Relaxed structures: I4/mmm VNi3(001) on I4/mmm MoSi2(001)

4 cells of VNi3(001) on 5 of MoSi2(001), with [010] along [120]; the film is strained by +2.6% and +2.6% in the plane and −2.7% along its normal. The learned potential PET-MAD placed the film on the substrate, for up to three pairs of terminations. DFT then relaxed up to 6 Å on each side of the interface, with the rest of the substrate held and the rest of the film rigid, and the same atoms of each slab alone.

The interface (15 Mo, 48 Ni, 30 Si and 16 V atoms), relaxed in r2SCAN+rVV10:
109
Lattice="3.1979 6.3958 0 -6.3958 3.1979 0 0 0 38.4" pbc="T T F"
Si -1.597 1.596 7.309
Si -4.794 4.794 7.309
Si -1.597 4.794 7.309
Si 1.601 4.794 7.309
Si -1.596 7.992 7.309
Mo -3.198 3.196 8.549
Mo 0 3.196 8.549
Mo -3.198 6.394 8.549
Mo 0 6.394 8.549
Mo 3.198 6.394 8.549
Si -1.599 1.598 9.805
Si -4.796 4.795 9.805
Si -1.599 4.795 9.805
Si 1.599 4.795 9.805
Si -1.598 7.993 9.805
Si 0 0 11.108
Si -3.198 3.198 11.108
Si 0 3.198 11.108
Si -3.198 6.396 11.108
Si 0 6.396 11.108
Mo -1.599 1.599 12.38
Mo -4.797 4.797 12.38
Mo -1.599 4.797 12.38
Mo 1.599 4.797 12.38
Mo -1.599 7.995 12.38
Si 0 3.198 13.62
Si 0.005 0.008 13.682
Si -3.19 3.193 13.682
Si -3.206 6.401 13.682
Si -0.005 6.388 13.682
Si -1.637 1.588 15.002
Si -4.786 4.761 15.002
Si -1.612 4.835 15.002
Si 1.635 4.81 15.002
Si -1.6 7.996 15.039
Mo -0.001 3.199 16.097
Mo -3.21 3.204 16.335
Mo -3.188 6.392 16.334
Mo 0.004 6.408 16.334
Mo 3.192 6.386 16.335
Si -1.286 1.697 17.533
Si -1.503 4.485 17.533
Si 1.282 4.701 17.535
Si -4.895 5.114 17.535
Si -1.599 7.995 17.621
Ni -0.002 3.199 18.923
Ni -3.198 4.798 18.915
Ni 1.6 6.397 18.916
V -2.66 2.41 19.27
V -5.604 3.733 19.268
V -0.788 5.858 19.271
V -3.733 7.187 19.268
Ni -1.597 7.994 19.802
Ni -0.784 1.625 20.812
Ni -1.572 3.984 20.813
Ni 0.787 4.771 20.813
Ni -4.822 5.61 20.812
Ni -3.926 3.369 21.048
Ni -2.469 6.226 21.047
Ni 0.172 7.125 21.048
Ni -3.367 8.865 21.048
V 0.001 3.198 22.605
V -1.598 7.995 22.582
Ni -2.345 2.425 22.663
Ni -5.621 4.049 22.663
Ni -0.772 5.545 22.663
Ni -4.048 7.17 22.663
V -3.197 4.797 22.759
V 1.6 6.396 22.759
Ni -0.798 1.599 24.402
Ni -3.996 3.198 24.402
Ni -1.598 3.998 24.402
Ni 0.801 4.797 24.402
Ni -4.795 5.597 24.402
Ni -2.397 6.396 24.402
Ni 0.001 7.196 24.402
Ni -3.196 8.794 24.402
V -2.397 2.399 26.131
Ni 0.001 3.198 26.131
V -5.595 3.998 26.131
Ni -3.196 4.797 26.131
V -0.798 5.597 26.131
Ni 1.6 6.396 26.131
V -3.996 7.196 26.131
Ni -1.598 7.995 26.131
Ni -0.797 1.598 27.837
Ni -3.995 3.197 27.837
Ni -1.597 3.996 27.838
Ni 0.802 4.796 27.837
Ni -4.795 5.595 27.838
Ni -2.396 6.395 27.837
Ni 0.002 7.194 27.838
Ni -3.196 8.793 27.838
Ni -2.397 2.398 29.584
V 0.003 3.199 29.592
Ni -5.595 3.997 29.584
V -3.195 4.798 29.592
Ni -0.798 5.596 29.584
V 1.602 6.397 29.592
Ni -3.996 7.195 29.584
V -1.596 7.996 29.592
Ni -0.797 1.599 31.179
Ni -3.995 3.198 31.179
Ni -1.595 3.997 31.179
Ni 0.802 4.797 31.179
Ni -4.793 5.596 31.179
Ni -2.396 6.396 31.179
Ni 0.004 7.195 31.179
Ni -3.194 8.794 31.179

The strained slab of I4/mmm VNi3(001) alone (48 Ni and 16 V atoms), relaxed in r2SCAN+rVV10:
64
Lattice="3.1979 6.3958 0 -6.3958 3.1979 0 0 0 25.6" pbc="T T F"
V -2.391 2.398 6.816
V -5.594 3.996 6.816
V -0.795 5.593 6.816
V -3.989 7.195 6.816
Ni 0.004 3.194 6.862
Ni -3.193 4.793 6.862
Ni 1.604 6.392 6.862
Ni -1.595 7.992 6.862
Ni -0.795 1.596 8.514
Ni -3.993 3.195 8.512
Ni -1.595 3.994 8.514
Ni 0.804 4.794 8.512
Ni -4.792 5.593 8.512
Ni -2.394 6.393 8.513
Ni 0.004 7.192 8.512
Ni -3.193 8.791 8.514
Ni -2.394 2.395 10.251
V 0.004 3.195 10.28
Ni -5.591 3.995 10.251
V -3.195 4.794 10.28
Ni -0.794 5.594 10.251
V 1.602 6.393 10.28
Ni -3.993 7.192 10.251
V -1.595 7.992 10.279
Ni -0.795 1.596 11.984
Ni -3.993 3.195 11.984
Ni -1.595 3.994 11.984
Ni 0.804 4.794 11.984
Ni -4.793 5.593 11.984
Ni -2.394 6.392 11.984
Ni 0.004 7.192 11.984
Ni -3.194 8.791 11.984
V -2.394 2.395 13.713
Ni 0.004 3.195 13.713
V -5.592 3.994 13.713
Ni -3.194 4.794 13.713
V -0.795 5.593 13.713
Ni 1.603 6.393 13.713
V -3.993 7.192 13.713
Ni -1.595 7.992 13.713
Ni -0.794 1.594 15.42
Ni -3.992 3.193 15.42
Ni -1.594 3.993 15.42
Ni 0.805 4.792 15.42
Ni -4.792 5.592 15.42
Ni -2.393 6.391 15.42
Ni 0.005 7.191 15.42
Ni -3.193 8.79 15.42
Ni -2.394 2.394 17.167
V 0.006 3.195 17.174
Ni -5.592 3.994 17.167
V -3.192 4.794 17.174
Ni -0.795 5.592 17.167
V 1.605 6.393 17.174
Ni -3.993 7.191 17.167
V -1.593 7.992 17.174
Ni -0.794 1.595 18.762
Ni -3.992 3.194 18.762
Ni -1.592 3.993 18.761
Ni 0.805 4.793 18.762
Ni -4.79 5.592 18.761
Ni -2.393 6.392 18.762
Ni 0.007 7.191 18.761
Ni -3.191 8.79 18.761

The interface (15 Mo, 48 Ni, 30 Si and 16 V atoms), relaxed in r2SCAN+rVV10:
109
Lattice="3.1979 6.3958 0 -6.3958 3.1979 0 0 0 38.4" pbc="T T F"
Si -1.597 1.596 7.276
Si -4.794 4.794 7.276
Si -1.597 4.794 7.276
Si 1.601 4.794 7.276
Si -1.596 7.992 7.276
Mo -3.198 3.196 8.516
Mo 0 3.196 8.516
Mo -3.198 6.394 8.516
Mo 0 6.394 8.516
Mo 3.198 6.394 8.516
Si -1.599 1.598 9.772
Si -4.796 4.795 9.772
Si -1.599 4.795 9.772
Si 1.599 4.795 9.772
Si -1.598 7.993 9.772
Si 0 0 11.075
Si -3.198 3.198 11.075
Si 0 3.198 11.075
Si -3.198 6.396 11.075
Si 0 6.396 11.075
Mo -1.599 1.599 12.347
Mo -4.797 4.797 12.347
Mo -1.599 4.797 12.347
Mo 1.599 4.797 12.347
Mo -1.599 7.995 12.347
Si -3.201 3.209 13.646
Si 0.008 3.204 13.65
Si -3.194 6.397 13.616
Si -0.016 6.403 13.648
Si -3.195 9.589 13.648
Si -1.592 1.611 14.962
Si -4.827 4.804 14.968
Si -1.588 4.767 14.971
Si 1.58 4.838 14.951
Si -1.576 8.012 14.978
Mo -3.202 6.401 16.142
Mo -0.007 6.409 16.232
Mo 0.001 0.03 16.296
Mo -3.204 3.198 16.261
Mo 0.009 3.215 16.257
Si -1.642 1.648 17.43
Si 1.66 4.689 17.42
Si -4.587 4.831 17.487
Si -1.634 5.009 17.505
Si -1.832 7.906 17.532
Ni 0.081 4.665 19.023
Ni -3.127 6.249 18.975
Ni -4.718 3.119 19.057
Ni -2.301 3.661 19.109
Ni -0.614 7.049 19.143
Ni 0.757 2.309 19.238
Ni 2.538 5.476 19.254
Ni -1.499 1.397 19.533
Ni -3.889 4.684 20.798
Ni -2.268 7.81 20.819
Ni -0.715 3.154 20.912
V 1.677 3.865 20.907
V -1.51 5.435 20.868
Ni 0.829 6.141 20.904
V 0.174 0.637 20.984
V -3.171 2.271 20.959
Ni -1.514 1.451 22.58
Ni 0.899 2.262 22.611
Ni -4.701 3.053 22.631
Ni -2.33 3.87 22.615
Ni 2.503 5.435 22.609
Ni -3.107 6.252 22.591
Ni -0.722 7.042 22.613
Ni 0.081 4.649 22.65
Ni 0.088 0.654 24.359
Ni -3.11 2.253 24.359
V -0.712 3.053 24.359
Ni 1.687 3.852 24.359
V -3.909 4.652 24.359
Ni -1.511 5.451 24.359
V 0.887 6.251 24.359
V -2.311 7.85 24.359
Ni -1.511 1.454 26.088
Ni 0.887 2.253 26.088
Ni -4.709 3.053 26.088
Ni -2.311 3.852 26.088
Ni 0.088 4.652 26.088
Ni 2.486 5.451 26.088
Ni -3.11 6.251 26.088
Ni -0.712 7.05 26.088
V 0.085 0.657 27.788
V -3.113 2.256 27.788
Ni -0.709 3.055 27.809
V 1.684 3.855 27.788
Ni -3.907 4.654 27.809
V -1.514 5.454 27.788
Ni 0.89 6.253 27.809
Ni -2.308 7.852 27.809
Ni -1.509 1.452 29.543
Ni 0.888 2.253 29.544
Ni -4.707 3.051 29.543
Ni -2.31 3.852 29.544
Ni 0.089 4.65 29.543
Ni 2.487 5.451 29.544
Ni -3.108 6.249 29.543
Ni -0.711 7.05 29.544
Ni 0.09 0.654 31.203
Ni -3.108 2.253 31.203
V -0.709 3.054 31.234
Ni 1.689 3.852 31.203
V -3.907 4.653 31.234
Ni -1.509 5.451 31.203
V 0.89 6.252 31.234
V -2.308 7.851 31.234

The strained slab of I4/mmm VNi3(001) alone (48 Ni and 16 V atoms), relaxed in r2SCAN+rVV10:
64
Lattice="3.1979 6.3958 0 -6.3958 3.1979 0 0 0 25.6" pbc="T T F"
Ni -1.524 1.516 6.832
Ni 0.874 2.315 6.832
Ni -4.722 3.115 6.832
Ni -2.324 3.914 6.832
Ni 0.075 4.713 6.832
Ni 2.473 5.513 6.832
Ni -3.123 6.312 6.832
Ni -0.725 7.112 6.832
V 0.074 0.717 8.432
V -3.124 2.315 8.432
Ni -0.725 3.115 8.398
V 1.673 3.914 8.433
Ni -3.923 4.714 8.398
V -1.524 5.514 8.433
Ni 0.874 6.313 8.398
Ni -2.324 7.912 8.398
Ni -1.524 1.516 10.175
Ni 0.874 2.315 10.175
Ni -4.722 3.115 10.175
Ni -2.324 3.914 10.175
Ni 0.075 4.714 10.175
Ni 2.473 5.513 10.175
Ni -3.123 6.313 10.175
Ni -0.725 7.112 10.175
Ni 0.074 0.716 11.887
Ni -3.123 2.315 11.887
V -0.725 3.115 11.887
Ni 1.673 3.914 11.887
V -3.923 4.714 11.887
Ni -1.525 5.513 11.887
V 0.874 6.313 11.887
V -2.324 7.912 11.887
Ni -1.525 1.516 13.616
Ni 0.874 2.315 13.616
Ni -4.723 3.115 13.616
Ni -2.324 3.914 13.616
Ni 0.074 4.714 13.616
Ni 2.473 5.513 13.616
Ni -3.124 6.313 13.616
Ni -0.725 7.112 13.616
V 0.071 0.719 15.316
V -3.127 2.318 15.316
Ni -0.723 3.117 15.338
V 1.67 3.917 15.316
Ni -3.92 4.716 15.338
V -1.528 5.516 15.316
Ni 0.877 6.315 15.338
Ni -2.321 7.914 15.338
Ni -1.523 1.514 17.072
Ni 0.875 2.315 17.072
Ni -4.721 3.113 17.072
Ni -2.323 3.914 17.072
Ni 0.076 4.712 17.072
Ni 2.474 5.513 17.072
Ni -3.122 6.311 17.072
Ni -0.724 7.112 17.072
Ni 0.076 0.717 18.731
Ni -3.121 2.316 18.731
Ni 1.675 3.914 18.731
Ni -1.523 5.513 18.731
V -0.723 3.116 18.762
V -3.921 4.715 18.762
V 0.876 6.314 18.762
V -2.322 7.913 18.762
